Relaxed structures: P-4m2 AlInP2(001) [zincblende (100)] on Pa-3 RuS2(100)

2 cells of AlInP2(001) on 1 of RuS2(100), with [110] along [010]; the film is strained by −0.7% and −0.7% in the plane and +0.8% along its normal. The learned potential PET-MAD placed the film on the substrate, for up to three pairs of terminations. DFT then relaxed up to 6 Å on each side of the interface, with the rest of the substrate held and the rest of the film rigid, and the same atoms of each slab alone.

The interface (8 Al, 8 In, 16 P, 16 Ru and 32 S atoms), relaxed in r2SCAN+rVV10:
80
Lattice="5.6178 0 0 0 5.6178 0 0 0 57.6" pbc="T T F"
S 4.988 0.564 7.246
S 3.441 3.375 7.25
Ru 5.586 2.696 7.947
Ru 2.845 5.503 7.949
S 2.179 2.099 8.452
S 0.631 4.908 8.454
S 4.995 2.156 10.017
S 3.435 4.965 10.02
Ru 2.824 2.804 10.66
Ru 5.607 5.613 10.66
S 2.17 0.631 11.301
S 0.641 3.44 11.3
S 4.989 0.629 12.844
S 3.438 3.438 12.844
Ru 2.809 0 13.472
Ru 0 2.809 13.472
S 2.18 2.18 14.101
S 0.629 4.989 14.101
S 4.989 2.18 15.652
S 3.438 4.989 15.652
Ru 0 0 16.281
Ru 2.809 2.809 16.281
S 2.18 0.629 16.91
S 0.629 3.438 16.91
S 4.989 0.629 18.461
S 3.438 3.438 18.461
Ru 2.809 0 19.09
Ru 0 2.809 19.09
S 2.18 2.18 19.719
S 0.629 4.989 19.719
S 4.989 2.18 21.27
S 3.438 4.989 21.27
Ru 0 0 21.899
Ru 2.809 2.809 21.899
S 2.18 0.629 22.528
S 0.629 3.438 22.528
S 4.988 0.636 24.075
S 3.447 3.436 24.071
Ru 0 2.807 24.712
Ru 2.82 5.614 24.691
S 0.632 4.979 25.342
S 2.189 2.179 25.354
S 3.466 4.969 26.839
S 4.987 2.173 26.93
Ru 2.767 2.744 27.539
Ru 0.079 5.583 27.512
S 2.25 0.595 28.098
S 0.617 3.415 28.121
In 4.147 4.832 29.648
P 2.74 2.975 30.13
P 0.343 0.733 30.153
Al 1.443 4.598 31.422
Al 4.316 1.843 31.506
P 2.888 0.377 32.765
P 0.078 3.241 32.822
In 1.497 1.799 34.343
In 4.28 4.634 34.368
P 0.082 0.406 35.915
P 2.891 3.215 35.915
Al 4.295 1.809 37.221
Al 1.486 4.618 37.221
P 2.888 0.407 38.525
P 0.079 3.216 38.525
In 1.485 1.812 40.086
In 4.294 4.621 40.086
P 0.082 0.406 41.645
P 2.891 3.215 41.645
Al 4.295 1.809 42.952
Al 1.486 4.618 42.952
P 2.888 0.407 44.256
P 0.079 3.216 44.256
In 1.485 1.812 45.817
In 4.294 4.621 45.817
P 0.094 0.42 47.371
P 2.878 3.203 47.369
Al 4.295 1.812 48.702
Al 1.488 4.619 48.7
P 3.145 0.153 50.07
P 5.443 3.476 50.068
In 1.476 1.807 50.381

The strained slab of P-4m2 AlInP2(001) [zincblende (100)] alone (8 Al, 8 In and 16 P atoms), relaxed in r2SCAN+rVV10:
32
Lattice="5.6178 0 0 0 5.6178 0 0 0 33.6" pbc="T T F"
In 4.304 4.625 6.458
P 0.343 0.665 6.819
P 2.646 2.968 6.819
Al 4.303 1.817 8.191
Al 1.494 4.625 8.191
P 2.911 0.4 9.514
P 0.078 3.232 9.514
In 1.493 1.815 11.063
In 4.302 4.623 11.085
P 0.091 0.408 12.633
P 2.9 3.217 12.633
Al 4.305 1.811 13.939
Al 1.496 4.62 13.939
P 2.897 0.409 15.244
P 0.088 3.218 15.244
In 1.494 1.814 16.805
In 4.303 4.623 16.805
P 0.091 0.408 18.364
P 2.9 3.217 18.364
Al 4.305 1.811 19.67
Al 1.496 4.62 19.67
P 2.897 0.409 20.974
P 0.088 3.218 20.974
In 1.494 1.814 22.535
In 4.303 4.623 22.535
P 0.104 0.422 24.09
P 2.888 3.205 24.087
Al 4.304 1.814 25.42
Al 1.497 4.621 25.419
P 3.154 0.155 26.788
P 5.452 3.478 26.787
In 1.485 1.808 27.1
